Monoclinic Na2ThBr5Cl from first principles

This crystal was built from Li2ThBr6 (P-31m; itself a constructed crystal) by replacing Li by Na, then replacing 16.7% of the Br by Cl in an ordered pattern.

The DFT code relaxed the cell in r2SCAN+D3(BJ), with the DFT code's soft PAW datasets, plane waves to 500 eV, Gaussian smearing of 0.02 eV. A copy was also relaxed with the hybrid HSE06+D3(BJ) and rVV10.

Computing times, on virtual CPUs of a shared AMD EPYC server
Method | k-points | One run
r2SCAN+D3(BJ) | 4×4×4 | 62 s on 1 CPU
rVV10 | 4×4×4 | 30 s on 1 CPU
r2SCAN+D3(BJ)-ATM | 4×4×4 | 37 s on 1 CPU
HSE06+D3(BJ) | 3×3×3 | 83 s on 1 CPU
One run is the wall time to compute the 9-atom cell from scratch, at fixed geometry with those k-points, plus any analysis of its bands, orbitals and charges, which differs between methods. Semilocal runs correct the energies, forces and stresses of HSE06+D3(BJ) for a coarse k-mesh, and a single run's time leaves them out.

Spin-orbit coupling is left out of the properties listed below, though the crystal holds Th. The formation energy's elemental references include the Br2 molecule. HSE06+D3(BJ): In tests on layered crystals, this functional made a layer's own lattice about 1% too small, and put the layers about 3% too close. The HSE06+D3(BJ) k-mesh is coarse, which can put its gap about 0.05 eV off.

Property | Method and value
Band gap (eV) | r2SCAN+D3(BJ) gives 4.50, HSE06+D3(BJ) gives 5.54, rVV10 gives 3.81
Formation energy (eV/atom) | r2SCAN+D3(BJ) gives −2.134, rVV10 gives −1.987
Volume per atom (Å³) | r2SCAN+D3(BJ) gives 32.34, HSE06+D3(BJ) gives 30.87, rVV10 gives 32.15
Bulk modulus (GPa) | HSE06+D3(BJ) gives 14, rVV10 gives 13
Harmonic-mean hole mass (m_e) | HSE06+D3(BJ) gives 1.21, rVV10 gives 1.23
Shear modulus (GPa) | HSE06+D3(BJ) gives 7, rVV10 gives 6

In r2SCAN+D3(BJ) the valence edge is mainly Br p; the conduction edge is mainly Th f.

At 0 K, r2SCAN+D3(BJ) finds no imaginary vibration at the zone centre.

Monoclinic, Cm (No. 8), with a = 7.280 Å, b = 12.652 Å, c = 6.321 Å, β = 91.0°
Na 4b (0.498, 0.1646, 0.992)
Cl 2a (0.314, 0, 0.774)
Br 2a (0.680, 0, 0.248), 4b (0.338, 0.3389, 0.745), 4b (0.166, 0.1626, 0.252)
Th 2a (0.003, 0, 0)